Relaxed crystal structures

YZrGa (I4/mmm), relaxed in PBEsol:
{"group": "I4/mmm", "cell": {"a": 4.172, "c": 15.803}, "sites": [["Y", "4e", 0, 0, 0.1776], ["Zr", "4c", 0, 0.5, 0], ["Ga", "4e", 0, 0, 0.3717]]}

ZrOsBe4 (F-43m), relaxed in r2SCAN:
{"group": "F-43m", "cell": {"a": 6.432}, "sites": [["Zr", "4a", 0, 0, 0], ["Os", "4c", 0.25, 0.25, 0.25], ["Be", "16e", 0.6232, 0.6232, 0.6232]]}
